Relaxed structures from a DFT study of interstitial H in a stack of amorphous SiO2 between Ru(0001) electrodes with 1.1 more O per nm²

They can include metastable forms and reference structures, such as a clean host or a free molecule. Learned potentials proposed many of the starting structures, and made any amorphous part.

A periodic cell (HO74Ru75Si36), relaxed in r2SCAN:
186
Lattice="9.7515 0 0 0.3751 9.7442 0 0.5397 -0.2174 29.5115" pbc="T T T"
Ru 9.45 0.488 0.018
Ru 7.553 2.514 0.005
Ru 3.079 3.822 0
Ru 5.689 4.454 0.004
Ru 1.237 5.759 0.025
Ru 6.455 7.005 0.036
Ru 9.082 7.693 0.042
Ru 4.577 8.925 0.029
Ru 7.2 9.592 0.027
Ru 1.943 8.37 0.071
Ru 3.803 0.767 2.045
Ru 6.377 1.366 2
Ru 9.15 2.035 2.036
Ru 1.942 2.723 2.029
Ru 4.565 3.353 2.036
Ru 7.171 4.087 2.03
Ru 1.18 0.119 2.085
Ru 9.811 4.648 2.066
Ru 2.695 5.302 2.095
Ru 5.311 5.954 2.056
Ru 7.938 6.612 2.074
Ru 0.782 7.238 2.109
Ru 3.459 7.895 2.098
Ru 6.081 8.546 2.087
Ru 8.701 9.21 2.079
H 7.557 2.481 2.622
Ru 9.453 0.554 4.229
Ru 2.335 1.207 4.215
Ru 4.947 1.844 4.215
Ru 0.458 3.148 4.237
Ru 3.081 3.788 4.218
Ru 5.699 4.447 4.228
Ru 8.335 5.099 4.229
Ru 1.196 5.73 4.218
Ru 3.837 6.391 4.221
Ru 6.449 7.035 4.238
Ru 9.077 7.697 4.237
Ru 1.949 8.341 4.218
Ru 4.581 9.002 4.219
Ru 7.196 9.641 4.239
Ru 7.578 2.497 4.335
Ru 1.203 0.11 6.362
Ru 3.825 0.765 6.367
Ru 6.437 1.407 6.409
Ru 9.095 2.061 6.385
Ru 1.95 2.714 6.372
Ru 4.578 3.358 6.381
Ru 7.196 4.026 6.385
Ru 9.824 4.659 6.372
Ru 2.702 5.314 6.378
Ru 5.314 5.955 6.373
Ru 7.961 6.593 6.362
Ru 0.844 7.261 6.354
Ru 3.449 7.914 6.362
Ru 6.065 8.558 6.37
Ru 8.711 9.216 6.361
Ru 9.474 0.576 8.423
Ru 2.327 1.21 8.43
Ru 4.942 1.862 8.433
Ru 7.566 2.476 8.434
Ru 0.484 3.138 8.43
Ru 3.065 3.801 8.426
Ru 5.671 4.418 8.433
Ru 1.25 5.748 8.422
Ru 3.813 6.402 8.424
Ru 6.485 7.086 8.424
Ru 9.06 7.727 8.402
Ru 1.966 8.355 8.424
Ru 4.538 8.993 8.427
Ru 7.214 9.657 8.436
Ru 8.316 5.065 8.454
O 7.797 7.811 10.081
O 8.105 5.178 10.427
Si 8.089 6.605 11.167
O 9.547 6.861 11.868
O 6.866 6.676 12.229
O 5.519 8.931 12.63
O 2.693 0.563 12.868
O 4.3 6.54 12.995
Si 5.702 7.359 13.088
O 1.829 5.633 13.153
Si 0.711 6.832 13.189
O 1.527 8.212 13.391
Si 4.208 0.223 13.455
O 4.959 1.595 13.886
Si 3.305 5.592 13.864
O 4.042 4.145 13.996
Si 2.393 9.365 14.067
O 9.42 6.779 14.43
O 6.181 7.311 14.619
O 0.415 2.731 14.728
O 7.966 4.455 14.747
O 3.906 9.033 14.66
Si 4.38 2.799 14.841
O 1.195 0.368 15.242
O 2.988 2.272 15.438
O 2.982 6.15 15.358
Si 8.691 5.804 15.458
Si 9.038 3.522 15.56
Si 1.461 1.909 15.679
O 5.399 3.022 16.084
O 9.77 4.857 16.233
Si 6.278 7.242 16.212
O 7.721 6.561 16.485
O 8.496 2.531 16.749
Si 3.458 6.539 16.838
O 6.28 8.733 16.812
O 5.085 6.36 16.877
O 1.193 2.315 17.237
O 3.128 8.088 17.202
Si 5.627 2.737 17.672
O 6.302 1.288 17.966
Si 9.541 2.593 18.033
O 2.683 5.685 17.994
Si 6.203 9.519 18.215
O 4.18 2.83 18.398
O 6.58 3.835 18.351
O 4.31 -0.126 18.748
O 9.195 4.023 18.736
Si 3.406 8.657 18.696
O 2.138 9.522 19.12
O 9.581 1.517 19.245
Si 7.719 4.451 19.297
O 7.398 6.03 19.313
O 7.048 8.705 19.317
Si 2.817 5.99 19.604
O 3.704 7.366 19.661
Si 3.638 3.068 19.896
Si 1.193 1.005 19.99
O 2.254 2.238 20.105
Si 7.549 7.414 20.128
O 3.435 4.642 20.214
O 9.116 7.627 20.383
O 1.544 6.335 20.523
O 7.704 3.852 20.805
O 4.802 2.659 20.961
O 0.832 0.382 21.42
Si 10.057 6.828 21.418
O 6.79 7.225 21.554
O 9.372 5.502 22.05
Si 8.484 4.155 22.181
O 3.605 1.03 22.469
Si 4.667 2.251 22.508
O 10.275 7.879 22.633
O 9.404 2.906 22.683
Si 1.283 9.306 22.802
Si 6.701 7.869 23.031
O 7.757 9.13 23.084
O 6 1.631 23.171
O 5.225 8.49 23.223
O 7.344 4.353 23.299
O 2.705 8.724 23.285
O 4.153 3.494 23.421
Si 4.051 9.536 23.506
O 0.545 0.7 23.917
Si 6.947 0.641 24.027
Si 9.514 2.11 24.105
O 6.94 6.758 24.19
O 8.065 1.619 24.626
Si 7.06 5.199 24.637
O 3.783 0.521 24.947
Si 4.199 4.123 24.914
O 3.257 5.411 25.078
O 6.27 -0.159 25.247
O 10.111 3.123 25.227
O 5.702 4.593 25.284
O 8.235 4.975 25.714
O 3.622 2.988 25.957
Si 9.638 4.342 26.23
O 0.938 5.581 26.194
Si 3.807 1.431 26.27
O 2.711 7.678 26.299
Si 2.48 6.052 26.357
Si 5.956 -0.195 26.818
O 5.26 1.305 27.065
O 2.716 0.613 27.191
O 5.043 8.566 27.22
Si 3.332 8.665 27.464
O 7.685 9.208 27.553
O 9.486 3.751 27.742
O 3.045 5.468 27.777
Ru 2.806 0.984 29.494
Ru 5.443 1.65 29.46
Ru 0.941 2.947 29.477
Ru 8.86 4.86 29.473
Ru 4.312 6.124 29.508
